Relaxed point defects in NaNbSSe (P63mc)

Each is one defect in a periodic cell, named by the atoms that it adds and removes. Nearby atoms may have rearranged, and its site needn't be the most stable one. Unless it was free, the lattice is the bulk crystal's, which may come from another functional.

S in place of one Nb atom (Na18Nb17S19Se18, charge -1, atomic moments summing to 1.5 μB), loosely relaxed in r2SCAN+rVV10:
72
Lattice="10.4213 0 0 5.2106 9.0251 0 0 0 14.4538" pbc="T T T"
Na 5.237 3.007 0.024
Na 10.426 5.99 0.015
Na 6.943 6.059 0.016
Na 8.673 8.985 0.03
Na 12.156 9.008 0.009
Na 10.448 0.085 0.256
S 10.539 2.399 1.647
S 3.503 1.983 1.913
S 6.941 1.98 1.903
S 8.675 5.058 1.898
S 12.189 5.098 1.915
S 13.792 7.936 1.915
S 7.012 7.975 1.906
S 10.445 8.017 1.937
S 5.213 5.025 1.952
S 9.406 0.573 3.427
Nb 8.757 3.053 3.362
Nb 12.173 3.077 3.376
Nb 5.211 2.992 3.46
Nb 6.984 6.011 3.464
Nb 10.407 6.018 3.465
Nb 13.841 5.958 3.527
Nb 12.143 8.924 3.539
Nb 8.696 8.967 3.453
Se 3.46 1.984 5.106
Se 6.973 2.016 5.141
Se 10.453 2.03 5.069
Se 5.239 4.988 5.147
Se 8.689 4.983 5.125
Se 6.937 8.007 5.134
Se 12.112 4.949 5.158
Se 10.389 8 5.175
Se 13.727 7.787 5.398
Na 5.188 8.97 7.143
Na 1.744 2.961 7.236
Na 5.223 2.976 7.212
Na 8.708 2.99 7.207
Na 6.966 6.045 7.196
Na 10.437 6.013 7.228
Na 8.634 8.984 7.203
Na 3.466 5.902 7.3
Na 12.131 9.013 7.251
S 1.734 0.986 9.145
S 5.209 0.984 9.148
S 8.691 0.991 9.144
S 6.959 4.004 9.139
S 10.432 3.995 9.142
S 5.22 7.009 9.149
S 3.486 3.98 9.158
S 8.694 7.006 9.151
S 12.163 7.004 9.164
Nb 1.75 2.994 10.687
Nb 5.236 2.993 10.68
Nb 8.698 3 10.682
Nb 3.494 6.015 10.686
Nb 6.958 6.016 10.684
Nb 10.437 6.008 10.682
Nb 5.22 9.02 10.683
Nb 8.691 9.018 10.686
Nb 12.171 9.018 10.688
Se 3.506 4.006 12.35
Se 10.431 4.006 12.35
Se 1.736 0.984 12.371
Se 5.213 0.988 12.369
Se 8.696 0.985 12.371
Se 6.95 4.009 12.358
Se 5.219 7.028 12.372
Se 8.696 7.005 12.361
Se 12.165 7.003 12.368
Na 8.651 3.04 14.407
Na 1.868 3.082 14.369
Na 3.515 6.021 14.445

S in place of one Nb atom (Na18Nb17S19Se18, charge -3), relaxed in r2SCAN+rVV10:
72
Lattice="10.4213 0 0 5.2106 9.0251 0 0 0 14.4538" pbc="T T T"
Na 3.521 6.034 0.023
Na 5.242 2.996 0.052
Na 10.431 5.942 0.064
Na 6.929 6.066 0.052
Na 8.673 8.971 0.063
Na 12.166 8.981 0.054
Na 10.425 0.156 0.396
S 10.521 2.523 1.556
S 3.514 1.984 1.906
S 6.956 1.972 1.9
S 5.212 5.006 1.945
S 8.653 5.08 1.918
S 12.216 5.103 1.91
S 13.798 7.909 1.931
S 7.003 7.976 1.893
S 10.446 8.016 1.938
S 9.443 0.575 3.414
Nb 8.777 3.062 3.356
Nb 12.203 3.094 3.372
Nb 5.219 2.984 3.464
Nb 3.44 5.926 3.541
Nb 6.946 5.998 3.477
Nb 10.416 6.017 3.469
Nb 12.155 8.907 3.546
Nb 8.697 8.991 3.451
Se 10.482 2.022 5.039
Se 3.468 1.986 5.119
Se 6.994 2.004 5.147
Se 8.686 4.987 5.129
Se 6.911 8.021 5.143
Se 12.117 4.94 5.172
Se 5.243 4.964 5.169
Se 10.373 8.011 5.172
Se 13.686 7.769 5.465
Na 15.58 8.969 7.089
Na 1.74 2.957 7.204
Na 5.233 2.958 7.177
Na 8.728 2.988 7.163
Na 10.453 6.022 7.187
Na 6.97 6.053 7.161
Na 8.624 8.981 7.167
Na 12.106 9.017 7.234
Na 3.462 5.867 7.284
S 1.732 0.984 9.14
S 5.205 0.981 9.145
S 8.687 0.991 9.139
S 6.956 4.003 9.128
S 10.427 3.994 9.135
S 5.219 7.011 9.143
S 8.694 7.006 9.147
S 3.487 3.975 9.154
S 12.159 7.003 9.163
Nb 1.747 2.991 10.682
Nb 5.235 2.987 10.674
Nb 8.69 2.998 10.676
Nb 3.491 6.017 10.681
Nb 6.958 6.016 10.677
Nb 10.435 6.005 10.679
Nb 5.218 9.02 10.679
Nb 8.689 9.015 10.684
Nb 12.168 9.014 10.686
Se 3.509 4.006 12.343
Se 10.43 4.004 12.342
Se 1.732 0.983 12.371
Se 5.213 0.984 12.372
Se 8.694 0.984 12.373
Se 6.943 4.011 12.351
Se 5.217 7.027 12.367
Se 8.696 7 12.364
Se 12.163 6.999 12.37
Na 1.915 3.102 14.389
Na 8.61 3.074 14.412

S in place of one Nb atom (Na18Nb17S19Se18, charge -2, atomic moments summing to 0.7 μB), relaxed in r2SCAN+rVV10:
72
Lattice="10.4213 0 0 5.2106 9.0251 0 0 0 14.4538" pbc="T T T"
Na 5.238 2.994 0.044
Na 3.526 6.029 0.01
Na 6.938 6.058 0.046
Na 12.166 9 0.038
Na 10.427 5.959 0.051
Na 8.672 8.977 0.053
Na 10.447 0.14 0.315
S 10.53 2.489 1.582
S 3.504 1.977 1.91
S 6.947 1.97 1.901
S 5.209 5.007 1.941
S 8.662 5.065 1.916
S 12.215 5.107 1.917
S 13.815 7.932 1.943
S 6.999 7.979 1.91
S 10.452 8.016 1.936
S 9.427 0.535 3.375
Nb 8.77 3.042 3.354
Nb 12.18 3.085 3.37
Nb 5.215 2.982 3.46
Nb 3.453 5.95 3.532
Nb 6.949 5.999 3.467
Nb 10.418 6.021 3.467
Nb 8.689 8.962 3.451
Nb 12.155 8.911 3.55
Se 3.46 1.978 5.107
Se 6.987 2.004 5.14
Se 10.467 2.03 5.054
Se 8.687 4.98 5.117
Se 6.916 8.014 5.122
Se 12.129 4.949 5.153
Se 5.24 4.968 5.16
Se 10.379 8.005 5.174
Se 13.68 7.78 5.477
Na 15.588 8.978 7.108
Na 1.737 2.965 7.209
Na 5.226 2.961 7.185
Na 8.721 2.986 7.176
Na 6.967 6.046 7.17
Na 10.455 6.017 7.196
Na 8.622 8.979 7.176
Na 3.466 5.882 7.297
Na 12.107 9.021 7.254
S 1.733 0.986 9.142
S 5.205 0.984 9.149
S 8.687 0.994 9.146
S 6.958 4.004 9.134
S 10.431 3.998 9.14
S 5.22 7.013 9.147
S 8.695 7.007 9.148
S 3.487 3.978 9.158
S 12.16 7.005 9.171
Nb 1.749 2.994 10.685
Nb 5.235 2.991 10.678
Nb 8.696 3.002 10.681
Nb 3.493 6.018 10.687
Nb 6.957 6.017 10.681
Nb 10.435 6.009 10.683
Nb 5.219 9.022 10.683
Nb 8.688 9.016 10.687
Nb 12.168 9.017 10.692
Se 3.509 4.007 12.347
Se 10.431 4.007 12.346
Se 1.734 0.984 12.372
Se 5.211 0.986 12.373
Se 8.695 0.988 12.375
Se 6.945 4.012 12.356
Se 5.22 7.031 12.372
Se 8.694 7.002 12.365
Se 12.162 7.002 12.376
Na 1.899 3.099 14.377
Na 8.625 3.069 14.411

One Na vacancy (Na37Nb38S38Se38, charge -1), relaxed in r2SCAN+rVV10:
151
Lattice="-12.1582 -9.0251 0 -13.895 6.0167 0 -6.9475 0 -14.4538" pbc="T T T"
Na -26.066 -3.01 -14.452
Na -22.567 -3.025 -14.45
Na -19.107 -3.023 -14.452
Na -13.884 0.002 -14.451
Na -20.789 -6.114 -14.447
Na -17.422 -6.114 -14.449
Na -24.306 -6.025 -14.449
Na -29.634 -3.009 -14.45
Na -27.802 -0.014 -14.449
Na -24.312 0.016 -14.449
Na -20.842 0.013 -14.45
Na -10.315 -0.001 -14.448
Na -22.527 3.105 -14.449
Na -19.163 3.106 -14.448
S -22.575 -7.024 -12.526
S -19.106 -7.043 -12.507
S -15.639 -7.024 -12.526
S -27.806 -4.006 -12.54
S -24.319 -4.013 -12.54
S -20.84 -4.029 -12.539
S -17.372 -4.028 -12.542
S -13.893 -4.012 -12.542
S -26.054 -1.001 -12.54
S -22.578 -1.005 -12.541
S -19.109 -1.006 -12.541
S -15.634 -1.003 -12.547
S -12.144 -0.997 -12.541
S -8.665 -0.99 -12.506
S -24.305 2.017 -12.54
S -20.844 2.012 -12.527
S -17.383 2.017 -12.541
S -13.897 2.008 -12.541
S -19.127 5.026 -12.506
Nb -24.318 -6.015 -10.998
Nb -20.834 -6.022 -10.986
Nb -17.376 -6.02 -10.987
Nb -13.894 -6.014 -10.998
Nb -29.534 -3.011 -10.987
Nb -26.056 -3.007 -11.002
Nb -22.577 -3.011 -11.002
Nb -19.105 -3.011 -11.002
Nb -15.633 -3.009 -11.005
Nb -12.155 -3.005 -11.002
Nb -24.314 0.004 -11.003
Nb -20.842 0 -10.998
Nb -17.371 0.003 -11.005
Nb -13.893 0.001 -11.005
Nb -10.414 -0.003 -10.987
Nb -6.947 0.001 -10.977
Nb -22.579 3.02 -10.987
Nb -19.106 3.018 -10.987
Nb -15.635 3.011 -11.001
Se -19.104 -7.017 -9.293
Se -15.628 -7.016 -9.31
Se -27.788 -4.012 -9.314
Se -24.317 -4.008 -9.319
Se -20.84 -4.009 -9.314
Se -17.367 -4.006 -9.316
Se -13.894 -4.007 -9.32
Se -10.422 -4.011 -9.315
Se -26.051 -1 -9.32
Se -22.579 -1.004 -9.32
Se -19.104 -1.004 -9.319
Se -15.633 -1.002 -9.324
Se -12.162 -1.003 -9.315
Se -8.686 -1.002 -9.292
Se -20.842 2.004 -9.309
Se -17.366 2.003 -9.316
Se -13.897 2.005 -9.32
Se -10.425 2.008 -9.309
Se -19.104 5.014 -9.294
Na -20.842 -6.02 -7.222
Na -17.369 -6.007 -7.224
Na -13.897 -6.011 -7.227
Na -26.053 -3.003 -7.233
Na -22.57 -3.01 -7.229
Na -19.103 -3.006 -7.221
Na -15.628 -3.002 -7.226
Na -12.153 -3.009 -7.223
Na -8.685 -3.006 -7.22
Na -24.313 0.003 -7.231
Na -20.846 0.004 -7.226
Na -17.372 -0.005 -7.223
Na -13.896 -0.001 -7.227
Na -10.428 0.004 -7.221
Na -6.946 -0.002 -7.218
Na -3.475 0.001 -7.226
Na -19.103 3.006 -7.224
Na -15.631 3.001 -7.227
Na -12.156 3.013 -7.229
S -13.899 -8.019 -5.333
S -22.576 -5.014 -5.315
S -19.105 -5.011 -5.306
S -15.634 -5.01 -5.31
S -12.158 -5.012 -5.315
S -24.31 -2.003 -5.335
S -20.838 -2.001 -5.311
S -17.367 -2.005 -5.303
S -13.895 -2.005 -5.307
S -10.421 -2.003 -5.306
S -6.948 -2.006 -5.306
S -22.577 1.005 -5.31
S -19.105 1.002 -5.307
S -15.632 0.998 -5.31
S -12.16 1.002 -5.311
S -8.684 1.002 -5.306
S -5.212 1.007 -5.311
S -17.369 4.01 -5.316
S -13.895 4.008 -5.334
Nb -20.842 -6.017 -3.771
Nb -17.367 -6.017 -3.768
Nb -13.896 -6.026 -3.78
Nb -10.42 -6.027 -3.78
Nb -26.053 -3.008 -3.8
Nb -22.586 -3.003 -3.781
Nb -19.108 -3.007 -3.765
Nb -15.631 -3.011 -3.765
Nb -12.158 -3.009 -3.77
Nb -8.686 -3.011 -3.766
Nb -20.844 -0.001 -3.768
Nb -17.367 0.001 -3.765
Nb -13.896 0.001 -3.768
Nb -10.424 0.003 -3.767
Nb -6.945 0 -3.767
Nb -3.467 0.005 -3.781
Nb -19.106 3.007 -3.771
Nb -15.623 3.011 -3.781
Nb -12.167 3.013 -3.781
Se -13.869 -8.038 -2.111
Se -19.106 -5.016 -2.084
Se -15.621 -5.025 -2.084
Se -12.158 -5.023 -2.097
Se -8.695 -5.025 -2.086
Se -24.343 -2.022 -2.111
Se -20.857 -2.01 -2.085
Se -17.368 -2.006 -2.079
Se -13.893 -2.004 -2.084
Se -10.424 -2.004 -2.084
Se -6.946 -2.007 -2.085
Se -19.108 1.004 -2.084
Se -15.628 1.018 -2.084
Se -12.163 1.02 -2.086
Se -8.683 1.005 -2.085
Se -5.196 0.998 -2.085
Se -17.361 4.016 -2.098
Se -13.896 4.043 -2.112
Se -10.429 4.016 -2.098
Na -8.689 -3.025 -0.001
Na -5.201 -2.995 0.001
Na -10.436 0.016 0.001
Na -8.696 3.016 0.001
